Relaxed structures: Ca4N2BrI

In Ca4N2BrI, every N atom was replaced by P or As. Each began in the structure of Ca4N2BrI, and the atoms and the lattice relaxed within its symmetry.

Ca4N2BrI (R-3m), relaxed in PBEsol (VASP):
{"group": "R-3m", "cell": {"a": 3.717, "c": 42.086}, "sites": [["Br", "3b", 0, 0, 0.5], ["Ca", "6c", 0, 0, 0.1147], ["Ca", "6c", 0, 0, 0.391], ["I", "3a", 0, 0, 0], ["N", "6c", 0, 0, 0.2471]]}

Ca4N2BrI (R-3m), relaxed in r2SCAN+rVV10 (VASP):
{"group": "R-3m", "cell": {"a": 3.749, "c": 42.149}, "sites": [["Br", "3b", 0, 0, 0.5], ["Ca", "6c", 0, 0, 0.1149], ["Ca", "6c", 0, 0, 0.391], ["I", "3a", 0, 0, 0], ["N", "6c", 0, 0, 0.247]]}

Ca4P2BrI (R-3m), relaxed in PBEsol (VASP):
{"group": "R-3m", "cell": {"a": 4.215, "c": 42.782}, "sites": [["Br", "3b", 0, 0, 0.5], ["Ca", "6c", 0, 0, 0.1192], ["Ca", "6c", 0, 0, 0.3865], ["I", "3a", 0, 0, 0], ["P", "6c", 0, 0, 0.2472]]}

Ca4P2BrI (R-3m), relaxed in r2SCAN+rVV10 (VASP):
{"group": "R-3m", "cell": {"a": 4.253, "c": 42.946}, "sites": [["Br", "3b", 0, 0, 0.5], ["Ca", "6c", 0, 0, 0.1193], ["Ca", "6c", 0, 0, 0.3865], ["I", "3a", 0, 0, 0], ["P", "6c", 0, 0, 0.2471]]}

Ca4As2BrI (R-3m), relaxed in PBEsol (VASP):
{"group": "R-3m", "cell": {"a": 4.303, "c": 42.906}, "sites": [["As", "6c", 0, 0, 0.2472], ["Br", "3b", 0, 0, 0.5], ["Ca", "6c", 0, 0, 0.12], ["Ca", "6c", 0, 0, 0.3856], ["I", "3a", 0, 0, 0]]}

Ca4As2BrI (R-3m), relaxed in r2SCAN+rVV10 (VASP):
{"group": "R-3m", "cell": {"a": 4.336, "c": 43.114}, "sites": [["As", "6c", 0, 0, 0.2472], ["Br", "3b", 0, 0, 0.5], ["Ca", "6c", 0, 0, 0.12], ["Ca", "6c", 0, 0, 0.3857], ["I", "3a", 0, 0, 0]]}
